Relaxed structures: Pm-3m ScAl3(111) on Fm-3m Cu(111)

4 cells of ScAl3(111) on 21 of Cu(111), with [01-1] along [4-51]; the film is strained by +0.2% and +0.2% in the plane and +0.1% along its normal. The learned potential PET-MAD placed the film on the substrate, for up to three pairs of terminations. DFT then relaxed up to 6 Å on each side of the interface, with the rest of the substrate held and the rest of the film rigid, and the same atoms of each slab alone.

The interface (60 Al, 126 Cu and 20 Sc atoms), relaxed in r2SCAN+rVV10:
206
Lattice="-3.7859 10.929 0 -7.5718 -8.7432 0 0 0 35.84" pbc="T T F"
Cu -7.571 -5.834 7.002
Cu -8.833 -3.648 7.002
Cu -6.309 -3.648 7.002
Cu -3.785 -3.648 7.002
Cu -7.571 -1.462 7.002
Cu -5.047 -1.462 7.002
Cu -2.523 -1.462 7.002
Cu -8.833 0.724 7.002
Cu -6.309 0.724 7.002
Cu -3.785 0.724 7.002
Cu -1.261 0.724 7.002
Cu -10.095 2.91 7.002
Cu -7.571 2.91 7.002
Cu -5.047 2.91 7.002
Cu -2.523 2.909 7.002
Cu -8.833 5.095 7.002
Cu -6.309 5.095 7.002
Cu -3.785 5.095 7.002
Cu -5.047 7.281 7.002
Cu -2.523 7.281 7.002
Cu -3.785 9.467 7.002
Cu -7.572 -7.291 9.03
Cu -6.31 -5.106 9.03
Cu -7.572 -2.92 9.03
Cu -5.048 -2.92 9.03
Cu -8.834 -0.734 9.03
Cu -6.31 -0.734 9.03
Cu -3.786 -0.734 9.03
Cu -1.262 -0.734 9.03
Cu -10.096 1.452 9.03
Cu -7.572 1.452 9.03
Cu -5.048 1.452 9.03
Cu -2.524 1.452 9.03
Cu -8.834 3.638 9.03
Cu -6.31 3.638 9.03
Cu -3.786 3.638 9.03
Cu -1.262 3.638 9.03
Cu -7.572 5.824 9.03
Cu -5.048 5.824 9.03
Cu -2.524 5.824 9.03
Cu -6.31 8.009 9.03
Cu -3.786 8.009 9.03
Cu -6.305 -6.555 11.062
Cu -7.567 -4.369 11.062
Cu -5.043 -4.369 11.062
Cu -8.829 -2.184 11.062
Cu -6.305 -2.184 11.062
Cu -3.781 -2.184 11.062
Cu -10.091 0.002 11.062
Cu -7.567 0.002 11.062
Cu -5.043 0.002 11.062
Cu -2.519 0.002 11.062
Cu -11.353 2.188 11.062
Cu -8.829 2.188 11.062
Cu -6.305 2.188 11.062
Cu -3.781 2.188 11.062
Cu -1.257 2.188 11.062
Cu -7.567 4.374 11.062
Cu -5.043 4.374 11.062
Cu -2.519 4.374 11.062
Cu -6.305 6.559 11.062
Cu -3.781 6.56 11.062
Cu -5.043 8.745 11.062
Cu -7.552 -5.827 13.081
Cu -5.06 -5.828 13.135
Cu -8.82 -3.617 13.077
Cu -6.301 -3.625 13.128
Cu -3.797 -3.642 13.136
Cu -2.508 -1.462 13.135
Cu -10.098 -1.43 13.081
Cu -7.559 -1.425 13.114
Cu -5.041 -1.438 13.136
Cu -8.823 0.748 13.126
Cu -3.778 0.724 13.129
Cu -1.243 0.714 13.114
Cu -6.309 0.752 13.132
Cu -10.087 2.91 13.125
Cu -7.583 2.924 13.125
Cu -5.057 2.906 13.079
Cu -2.51 2.902 13.076
Cu -6.335 5.104 13.117
Cu -3.804 5.109 13.078
Cu -5.057 7.295 13.13
Cu -3.768 9.472 13.134
Cu -8.792 -5.081 15.044
Cu -3.791 3.61 15.042
Cu -2.55 5.871 15.047
Cu -7.527 -7.253 15.149
Cu -7.577 -2.837 15.147
Cu -8.868 -0.7 15.147
Cu -2.452 1.437 15.15
Cu -6.302 3.602 15.146
Cu -6.326 -5.053 15.185
Cu -2.566 -2.957 15.207
Cu -5.063 -2.843 15.208
Cu -1.201 -0.758 15.201
Cu -6.302 -0.652 15.201
Cu -3.716 -0.737 15.207
Cu -10.074 1.459 15.216
Cu -7.572 1.484 15.218
Cu -4.999 1.461 15.184
Cu -8.842 3.636 15.221
Cu -7.63 5.804 15.207
Cu -5.1 5.793 15.15
Cu -3.808 7.986 15.188
Cu -2.524 4.383 16.898
Cu -7.479 -8.588 17.246
Cu -7.655 -4.169 17.185
Cu -5.134 -4.223 17.243
Cu -9.044 -2.135 17.182
Cu -7.73 0.005 17.245
Cu -4.883 0.01 17.237
Cu -3.58 2.166 17.188
Cu -1.121 2.364 17.18
Cu -7.474 4.241 17.246
Cu -4.966 4.177 17.176
Cu -3.91 6.408 17.194
Cu -5.132 8.616 17.24
Cu -6.197 -6.395 17.3
Cu -6.397 -2.014 17.278
Cu -10.285 0.027 17.304
Cu -2.325 0.008 17.275
Cu -6.222 2.028 17.303
Cu -6.408 6.412 17.276
Cu -3.788 -2.175 17.409
Cu -8.824 2.196 17.387
Al -5.371 5.088 19.342
Al -7.241 -5.058 19.374
Al -5.318 -2.742 19.404
Al -8.061 -2.235 19.352
Al -3.497 -0.556 19.398
Al -9.097 0.563 19.412
Al -1.684 1.558 19.353
Al -4.545 2.27 19.384
Al -7.27 2.778 19.417
Al -10.111 3.25 19.417
Sc -2.513 4.383 19.399
Al -3.314 7.189 19.386
Al -6.309 7.702 19.404
Sc -6.292 0.017 19.501
Sc -8.203 5.482 19.497
Sc -4.409 9.836 19.501
Al -1.263 3.275 21.744
Al -4.103 3.856 21.742
Al -2.18 6.018 21.744
Al -6.001 -6.018 21.781
Al -4.083 -3.804 21.784
Sc -6.92 -3.296 21.765
Al -2.216 -1.625 21.784
Al -5.032 -1.094 21.783
Al -7.887 -0.548 21.769
Al -0.317 0.572 21.769
Sc -3.175 1.107 21.763
Al -5.994 1.673 21.781
Sc -8.824 2.198 21.799
Al -6.913 4.386 21.768
Sc -5.017 6.592 21.764
Al -3.119 8.753 21.784
Sc -7.562 -6.54 24.133
Al -5.669 -4.354 24.133
Al -8.509 -3.808 24.133
Sc -3.776 -2.169 24.133
Al -6.616 -1.622 24.133
Sc -9.455 -1.076 24.133
Al -1.883 0.017 24.133
Al -4.723 0.564 24.133
Al -7.562 1.11 24.133
Al -10.402 1.657 24.133
Al -2.83 2.749 24.133
Sc -5.669 3.296 24.133
Al -8.509 3.842 24.133
Al -3.776 5.482 24.133
Al -6.616 6.028 24.133
Al -4.723 8.214 24.133
Sc -6.303 0.016 26.448
Sc -2.517 4.388 26.448
Sc -8.196 5.481 26.448
Sc -4.41 9.852 26.448
Al -7.252 -4.915 26.51
Al -5.346 -2.711 26.509
Al -8.205 -2.162 26.512
Al -3.466 -0.543 26.51
Al -9.145 0.55 26.51
Al -1.56 1.661 26.509
Al -4.419 2.21 26.512
Al -7.239 2.753 26.509
Al -10.098 3.303 26.512
Al -5.359 4.921 26.51
Al -3.453 7.125 26.509
Al -6.312 7.674 26.512
Sc -6.938 -3.263 28.823
Sc -3.152 1.109 28.823
Sc -8.831 2.202 28.823
Sc -5.045 6.573 28.823
Al -6.009 -6 28.906
Al -4.092 -3.782 28.908
Al -2.223 -1.628 28.906
Al -5.022 -1.093 28.907
Al -7.902 -0.535 28.906
Al -0.306 0.589 28.908
Al -5.985 1.682 28.908
Al -1.236 3.279 28.907
Al -4.116 3.836 28.906
Al -6.915 4.372 28.907
Al -2.199 6.054 28.908
Al -3.129 8.743 28.907

The strained slab of Pm-3m ScAl3(111) alone (60 Al and 20 Sc atoms), relaxed in r2SCAN+rVV10:
80
Lattice="-3.7859 10.929 0 -7.5718 -8.7432 0 0 0 23.04" pbc="T T F"
Al -7.251 -4.935 6.675
Al -5.319 -2.722 6.687
Al -8.224 -2.163 6.686
Al -3.465 -0.563 6.675
Al -9.144 0.53 6.675
Al -1.533 1.65 6.687
Al -4.438 2.209 6.686
Al -7.212 2.743 6.687
Al -10.117 3.302 6.686
Al -5.358 4.901 6.675
Al -3.426 7.114 6.687
Al -6.331 7.673 6.686
Sc -6.3 0.01 6.847
Sc -2.514 4.381 6.847
Sc -8.193 5.474 6.847
Sc -4.407 9.846 6.847
Al -6.006 -6.013 9.131
Al -4.086 -3.79 9.132
Al -2.22 -1.641 9.131
Al -5.022 -1.102 9.131
Al -7.899 -0.549 9.131
Al -0.3 0.582 9.132
Al -5.979 1.674 9.132
Al -1.236 3.269 9.131
Al -4.113 3.823 9.131
Al -6.915 4.362 9.131
Al -2.193 6.046 9.132
Al -3.129 8.734 9.131
Sc -6.932 -3.274 9.179
Sc -3.146 1.097 9.179
Sc -8.825 2.19 9.178
Sc -5.039 6.562 9.179
Sc -7.561 -6.544 11.519
Al -5.668 -4.358 11.519
Al -8.507 -3.812 11.519
Sc -3.775 -2.172 11.519
Al -6.614 -1.626 11.519
Sc -9.454 -1.08 11.519
Al -1.882 0.013 11.519
Al -4.721 0.56 11.519
Al -7.561 1.106 11.519
Al -10.4 1.653 11.519
Al -2.828 2.746 11.519
Sc -5.668 3.292 11.519
Al -8.507 3.839 11.519
Al -3.775 5.478 11.519
Al -6.614 6.024 11.519
Al -4.721 8.21 11.519
Sc -6.301 0.012 13.834
Sc -2.515 4.384 13.834
Sc -8.194 5.477 13.834
Sc -4.408 9.849 13.834
Al -7.251 -4.919 13.896
Al -5.344 -2.715 13.896
Al -8.204 -2.166 13.897
Al -3.465 -0.547 13.896
Al -9.144 0.546 13.896
Al -1.558 1.657 13.896
Al -4.418 2.206 13.897
Al -7.237 2.75 13.896
Al -10.096 3.299 13.897
Al -5.358 4.917 13.896
Al -3.451 7.121 13.896
Al -6.31 7.67 13.897
Sc -6.936 -3.267 16.209
Sc -3.15 1.105 16.209
Sc -8.829 2.198 16.209
Sc -5.043 6.57 16.209
Al -6.008 -6.004 16.292
Al -4.091 -3.786 16.294
Al -2.222 -1.632 16.292
Al -5.021 -1.097 16.293
Al -7.901 -0.539 16.292
Al -0.305 0.585 16.294
Al -5.984 1.678 16.294
Al -1.235 3.275 16.293
Al -4.115 3.832 16.292
Al -6.914 4.368 16.293
Al -2.198 6.05 16.294
Al -3.128 8.739 16.293
